Relaxed structures: R-3m TlSbTe2(10-14) on F-43m InAs(110)

2 cells of TlSbTe2(10-14) on 3 of InAs(110), with [1-210] along [1-10]; the film is strained by −1.8% and −3.2% in the plane and +0.2% along its normal. The learned potential PET-MAD placed the film on the substrate, for up to three pairs of terminations. DFT then relaxed up to 6 Å on each side of the interface, with the rest of the substrate held and the rest of the film rigid, and the same atoms of each slab alone.

The interface (33 As, 33 In, 14 Sb, 28 Te and 14 Tl atoms), relaxed in r2SCAN+rVV10:
122
Lattice="4.3047 0 0 0 18.2631 0 0 0 57.6" pbc="T T F"
As 2.158 1.722 6.754
As 2.158 7.81 6.754
As 2.158 13.897 6.754
In 0.003 0.433 7.486
In 0.003 6.521 7.486
In 0.003 12.609 7.486
In 2.162 3.034 9.065
In 2.162 9.122 9.065
In 2.162 15.209 9.065
As 0.009 4.554 9.188
As 0.009 10.642 9.188
As 0.009 16.73 9.188
In 0.003 0.021 11.34
As 2.156 1.553 11.281
In 0.003 6.109 11.34
As 2.156 7.641 11.281
In 0.003 12.197 11.34
As 2.156 13.728 11.281
In 2.152 3.044 13.457
As 0 4.566 13.457
In 2.152 9.132 13.457
As 0 10.653 13.457
In 2.152 15.219 13.457
As 0 16.741 13.457
In 0 0 15.61
As 2.152 1.522 15.61
In 0 6.088 15.61
As 2.152 7.61 15.61
In 0 12.175 15.61
As 2.152 13.697 15.61
In 2.152 3.044 17.762
As 0 4.566 17.762
In 2.152 9.132 17.762
As 0 10.653 17.762
In 2.152 15.219 17.762
As 0 16.741 17.762
In 0 0 19.914
As 2.152 1.522 19.914
In 0 6.088 19.914
As 2.152 7.61 19.914
In 0 12.175 19.914
As 2.152 13.697 19.914
In 2.152 3.044 22.066
As 0 4.566 22.066
In 2.152 9.132 22.066
As 0 10.653 22.066
In 2.152 15.219 22.066
As 0 16.741 22.066
In 4.301 0.023 24.2
As 2.148 7.561 24.215
In 4.3 12.231 24.152
As 2.148 13.703 24.177
As 2.148 1.568 24.265
In 4.301 6.029 24.285
In 2.145 9.278 26.198
As 4.297 16.631 26.233
As 4.298 10.728 26.276
In 2.145 15.139 26.379
In 2.145 3.002 26.503
As 4.297 4.591 26.571
In 4.294 18.18 28.302
In 4.296 12.263 28.407
In 4.294 6.5 28.461
As 2.142 7.975 28.466
As 2.142 1.39 28.639
As 2.144 13.743 28.573
Tl 2.14 4.189 30.064
Te 4.292 16.575 30.745
Te 4.293 10.979 31.011
Sb 2.14 8.763 31.139
Te 4.294 6.54 31.418
Sb 2.139 0.393 31.504
Tl 2.139 13.995 31.476
Te 4.291 2.506 31.806
Tl 4.288 15.729 34.131
Te 2.136 9.046 34.508
Te 2.136 18.137 34.46
Sb 4.288 2.139 34.745
Tl 4.287 6.665 34.711
Sb 4.287 11.153 34.824
Te 2.136 4.209 34.851
Te 2.136 13.32 34.953
Te 4.288 1.924 37.767
Te 4.288 11.056 37.767
Sb 2.136 4.072 37.904
Tl 2.135 8.638 37.903
Sb 2.136 13.204 37.904
Tl 2.135 17.77 37.903
Te 4.288 6.215 38.037
Te 4.288 15.347 38.037
Te 2.136 4.013 40.986
Te 2.136 13.144 40.986
Tl 4.287 1.595 41.122
Sb 4.288 6.161 41.123
Tl 4.287 10.727 41.122
Sb 4.288 15.292 41.123
Te 2.136 8.304 41.256
Te 2.136 17.435 41.256
Te 4.288 6.101 44.206
Te 4.288 15.233 44.206
Tl 2.135 3.684 44.341
Sb 2.136 8.249 44.342
Tl 2.135 12.815 44.341
Sb 2.136 17.381 44.342
Te 4.288 1.261 44.475
Te 4.288 10.392 44.475
Te 2.133 8.052 47.487
Te 2.133 17.183 47.487
Tl 4.286 5.649 47.571
Tl 4.286 14.78 47.571
Sb 4.285 1.007 47.669
Te 2.132 3.215 47.697
Sb 4.285 10.138 47.669
Te 2.132 12.346 47.697
Te 4.282 1.046 50.601
Sb 2.124 3.34 50.577
Te 4.282 10.177 50.601
Sb 2.124 12.471 50.577
Tl 2.128 7.794 50.835
Tl 2.128 16.925 50.835
Te 4.281 5.355 50.88
Te 4.281 14.487 50.88

The strained slab of R-3m TlSbTe2(10-14) alone (14 Sb, 28 Te and 14 Tl atoms), relaxed in r2SCAN+rVV10:
56
Lattice="4.3047 0 0 0 18.2631 0 0 0 33.6" pbc="T T F"
Tl 2.125 4.505 6.634
Te 4.28 16.189 7.501
Te 4.279 6.797 7.629
Tl 2.125 13.698 7.624
Te 4.281 2.3 7.849
Te 4.279 11.151 7.781
Sb 2.123 18.25 7.843
Sb 2.119 8.922 7.862
Te 2.126 9.07 10.725
Sb 4.279 11.284 10.745
Te 2.127 18.243 10.702
Sb 4.28 2.228 10.778
Tl 4.279 6.631 10.824
Tl 4.279 15.815 10.77
Te 2.127 13.383 10.927
Te 2.128 4.272 10.976
Te 4.282 1.93 13.933
Te 4.282 11.062 13.933
Sb 2.13 4.078 14.07
Tl 2.129 8.644 14.069
Sb 2.13 13.21 14.07
Tl 2.129 17.776 14.069
Te 4.283 6.221 14.203
Te 4.283 15.353 14.203
Te 2.13 4.019 17.152
Te 2.13 13.15 17.152
Tl 4.282 1.601 17.288
Sb 4.282 6.167 17.289
Tl 4.282 10.733 17.288
Sb 4.282 15.298 17.289
Te 2.13 8.31 17.422
Te 2.13 17.441 17.422
Te 4.282 6.107 20.372
Te 4.282 15.239 20.372
Tl 2.129 3.69 20.507
Sb 2.13 8.255 20.508
Tl 2.129 12.821 20.507
Sb 2.13 17.387 20.508
Te 4.283 1.267 20.641
Te 4.283 10.398 20.641
Tl 4.28 5.654 23.737
Te 2.127 8.058 23.653
Tl 4.28 14.786 23.737
Te 2.127 17.189 23.653
Sb 4.279 1.013 23.835
Sb 4.279 10.144 23.835
Te 2.127 3.221 23.863
Te 2.127 12.352 23.863
Sb 2.118 3.346 26.743
Sb 2.118 12.477 26.743
Te 4.276 1.052 26.767
Te 4.276 10.183 26.767
Te 4.275 5.361 27.047
Tl 2.123 7.8 27.001
Te 4.275 14.493 27.047
Tl 2.123 16.931 27.001
